Relaxed surfaces of V2Mn3Ga (Cmmm)

Miller indices refer to the conventional cell with roughly a = 4.1 Å, b = 12.2 Å, c = 2.9 Å. A slab's termination, or an adsorbate's site, needn't be the most stable one. Unless it was free, the lattice is the bulk crystal's, which may come from another functional.

A (010) slab with H added as an adsorbate (Ga4HMn12V8, net moment 13.8 μB), relaxed in RPBE with the first 16 atoms held:
25
Lattice="2.9854 4.105 0 -2.9854 4.105 0 0 0 24.8694" pbc="T T F"
Mn -1.493 4.105 5.936
Mn 1.493 4.105 5.936
Ga 0 2.052 5.96
Ga 0 6.157 5.96
V 0 0 7.994
V 0 4.105 7.994
Mn -1.493 2.052 8.161
Mn 1.493 2.052 8.161
Mn -1.493 4.105 10.074
Mn 1.493 4.105 10.074
V 0 2.052 10.182
V 0 6.157 10.182
Ga 0 0 12.188
Mn -1.493 2.052 12.188
Mn 1.493 2.052 12.188
Ga 0 4.105 12.188
V 0 2.047 14.191
V 0 6.15 14.203
Mn -1.493 4.099 14.34
Mn 1.493 4.099 14.34
Mn -1.479 2.041 16.237
Mn 1.479 2.041 16.237
V 0 4.09 16.387
V 0 8.194 16.389
H 0 2.253 17.325

A (010) slab with H added as an adsorbate (Ga4HMn12V8, net moment 13.7 μB), relaxed in RPBE with the first 16 atoms held:
25
Lattice="2.9854 4.105 0 -2.9854 4.105 0 0 0 24.8694" pbc="T T F"
Mn -1.493 4.105 5.936
Mn 1.493 4.105 5.936
Ga 0 2.052 5.96
Ga 0 6.157 5.96
V 0 0 7.994
V 0 4.105 7.994
Mn -1.493 2.052 8.161
Mn 1.493 2.052 8.161
Mn -1.493 4.105 10.074
Mn 1.493 4.105 10.074
V 0 2.052 10.182
V 0 6.157 10.182
Ga 0 0 12.188
Mn -1.493 2.052 12.188
Mn 1.493 2.052 12.188
Ga 0 4.105 12.188
V 0.002 2.047 14.201
V -0.003 6.152 14.201
Mn -1.493 4.113 14.332
Mn 1.493 4.098 14.322
Mn -1.494 6.11 16.215
Mn 1.491 6.156 16.205
V -0.002 4.095 16.379
V -0.002 8.2 16.379
H 1.491 3.279 17.402

A (010) slab with N added as an adsorbate (Ga4Mn12NV8, net moment 13.7 μB), relaxed in RPBE with the first 16 atoms held:
25
Lattice="2.9854 4.105 0 -2.9854 4.105 0 0 0 24.8694" pbc="T T F"
Mn -1.493 4.105 5.936
Mn 1.493 4.105 5.936
Ga 0 2.052 5.96
Ga 0 6.157 5.96
V 0 0 7.994
V 0 4.105 7.994
Mn -1.493 2.052 8.161
Mn 1.493 2.052 8.161
Mn -1.493 4.105 10.074
Mn 1.493 4.105 10.074
V 0 2.052 10.182
V 0 6.157 10.182
Ga 0 0 12.188
Mn -1.493 2.052 12.188
Mn 1.493 2.052 12.188
Ga 0 4.105 12.188
V 0 2.052 14.167
V 0 6.157 14.194
Mn -1.493 4.105 14.35
Mn 1.493 4.105 14.35
Mn -1.274 6.157 16.23
Mn 1.274 6.157 16.23
V 0 0.123 16.343
V 0 3.982 16.343
N 0 2.052 16.926
